Relaxed surfaces of AlLiAs2Cs2 (Cmce)

Miller indices refer to the conventional cell with roughly a = 12.7 Å, b = 16.9 Å, c = 6.3 Å. A slab's termination, or an adsorbate's site, needn't be the most stable one. Unless it was free, the lattice is the bulk crystal's, which may come from another functional.

A (010) slab (8 Al, 16 As, 16 Cs and 8 Li atoms), relaxed in r2SCAN+rVV10:
48
Lattice="6.3563 0 0 0 12.5846 0 0 0 30.8041" pbc="T T F"
Cs 1.796 0 8.113
Cs 4.767 3.146 8.139
Cs 1.382 6.292 8.113
Cs 4.767 9.438 8.139
As 5.027 0 9.774
As 1.589 3.146 9.819
As 4.508 6.292 9.774
As 1.589 9.438 9.819
Li 3.176 1.501 11.154
Al 6.354 1.639 11.156
Al 3.181 4.653 11.156
Li 0.002 4.791 11.154
Li 0.002 7.793 11.154
Al 3.181 7.932 11.156
Al 6.354 10.945 11.156
Li 3.176 11.083 11.154
As 1.314 0 12.544
As 4.767 3.146 12.497
As 1.864 6.292 12.544
As 4.767 9.438 12.497
Cs 1.589 3.146 14.146
Cs 1.589 9.438 14.146
Cs 4.522 0 14.156
Cs 5.013 6.292 14.156
Cs 1.344 0 16.648
Cs 1.835 6.292 16.648
Cs 4.767 3.146 16.658
Cs 4.767 9.438 16.658
As 4.493 0 18.26
As 1.589 3.146 18.307
As 5.042 6.292 18.26
As 1.589 9.438 18.307
Li 6.354 1.501 19.65
Al 3.176 1.639 19.648
Al 0.003 4.653 19.648
Li 3.18 4.791 19.65
Li 3.18 7.793 19.65
Al 0.003 7.932 19.648
Al 3.176 10.945 19.648
Li 6.354 11.083 19.65
As 1.849 0 21.03
As 4.767 3.146 20.985
As 1.33 6.292 21.03
As 4.767 9.438 20.985
Cs 4.974 0 22.691
Cs 1.589 3.146 22.665
Cs 4.561 6.292 22.691
Cs 1.589 9.438 22.665

A (110) slab (8 Al, 16 As, 16 Cs and 8 Li atoms), relaxed in r2SCAN+rVV10:
48
Lattice="6.3563 0 0 0 10.5503 0 0 0 35.084" pbc="T T F"
Cs 1.403 9.238 7.979
As 4.752 3.659 8.426
Cs 1.562 4.988 8.469
Li 6.242 1.714 9.081
Al 3.543 1.806 9.171
As 4.554 10.162 9.239
Cs 4.753 6.886 10.556
As 1.793 1.792 10.852
Li 6.343 10.299 11.243
Al 3.163 10.219 11.338
As 1.573 8.265 11.628
Cs 5.041 3.175 12.032
Cs 1.829 5.1 13.148
As 4.737 10.431 13.335
Al 6.334 8.444 13.667
Li 3.167 8.355 13.781
As 5.022 6.365 14.176
Cs 1.569 1.215 14.324
Cs 4.748 3.222 15.84
As 1.306 8.597 15.802
Li 3.169 6.587 16.205
Al 6.341 6.513 16.312
As 1.577 4.552 16.745
Cs 4.511 9.886 16.801
Cs 1.332 1.372 18.283
As 4.755 6.707 18.339
Al 3.163 4.745 18.772
Li 6.347 4.671 18.879
Cs 1.57 8.037 19.244
As 4.484 2.662 19.282
Cs 4.747 10.044 20.76
As 1.844 4.893 20.908
Li 6.346 2.903 21.304
Al 3.156 2.815 21.417
As 1.559 0.827 21.749
Cs 5.007 6.158 21.936
Cs 1.863 8.083 23.052
As 4.751 2.993 23.456
Al 6.342 1.039 23.746
Li 3.164 0.959 23.841
As 4.971 9.466 24.233
Cs 1.575 4.372 24.528
As 1.376 1.096 25.845
Al 0.365 9.453 25.913
Li 3.063 9.544 26.003
Cs 4.74 6.27 26.615
As 1.574 7.599 26.658
Cs 4.581 2.02 27.105

A (010) slab (12 Al, 24 As, 24 Cs and 12 Li atoms), relaxed in r2SCAN+rVV10 with the first 24 atoms held:
72
Lattice="6.3563 0 0 0 12.5846 0 0 0 39.2726" pbc="T T F"
Cs 1.359 0 16.659
Cs 4.767 3.146 16.668
Cs 1.819 6.292 16.659
Cs 4.767 9.438 16.668
As 4.508 0 18.238
As 5.026 6.292 18.238
As 1.589 3.146 18.277
As 1.589 9.438 18.277
Li 0 1.501 19.636
Al 3.178 1.641 19.636
Al 0 4.651 19.636
Li 3.178 4.791 19.636
Li 3.178 7.793 19.636
Al 0 7.933 19.636
Al 3.178 10.943 19.636
Li 0 11.084 19.636
As 1.848 0 21.034
As 4.767 3.146 20.996
As 1.33 6.292 21.034
As 4.767 9.438 20.996
Cs 4.997 0 22.614
Cs 1.589 3.146 22.605
Cs 4.537 6.292 22.614
Cs 1.589 9.438 22.605
Cs 1.796 0 8.113
Cs 4.767 3.146 8.139
Cs 1.382 6.292 8.113
Cs 4.767 9.438 8.139
As 5.027 0 9.774
As 1.589 3.146 9.819
As 4.508 6.292 9.774
As 1.589 9.438 9.819
Li 3.176 1.501 11.154
Al 6.354 1.639 11.156
Al 3.181 4.653 11.156
Li 0.002 4.791 11.154
Li 0.002 7.793 11.154
Al 3.181 7.932 11.156
Al 6.354 10.945 11.156
Li 3.176 11.083 11.154
As 1.314 0 12.544
As 4.767 3.146 12.497
As 1.864 6.292 12.544
As 4.767 9.438 12.497
Cs 1.589 3.146 14.146
Cs 1.589 9.438 14.146
Cs 4.522 0 14.156
Cs 5.013 6.292 14.156
Cs 1.835 0 25.116
Cs 4.767 3.146 25.127
Cs 1.344 6.292 25.116
Cs 4.767 9.438 25.127
As 5.042 0 26.728
As 4.493 6.292 26.728
As 1.589 3.146 26.776
As 1.589 9.438 26.776
Li 3.18 1.501 28.118
Al 0.003 1.639 28.117
Al 3.176 4.653 28.117
Li 6.354 4.791 28.118
Li 6.354 7.793 28.118
Al 3.176 7.932 28.117
Al 0.003 10.945 28.117
Li 3.18 11.083 28.118
As 1.33 0 29.498
As 4.767 3.146 29.454
As 1.849 6.292 29.498
As 4.767 9.438 29.454
Cs 1.589 3.146 31.134
Cs 1.589 9.438 31.134
Cs 4.561 0 31.159
Cs 4.974 6.292 31.159
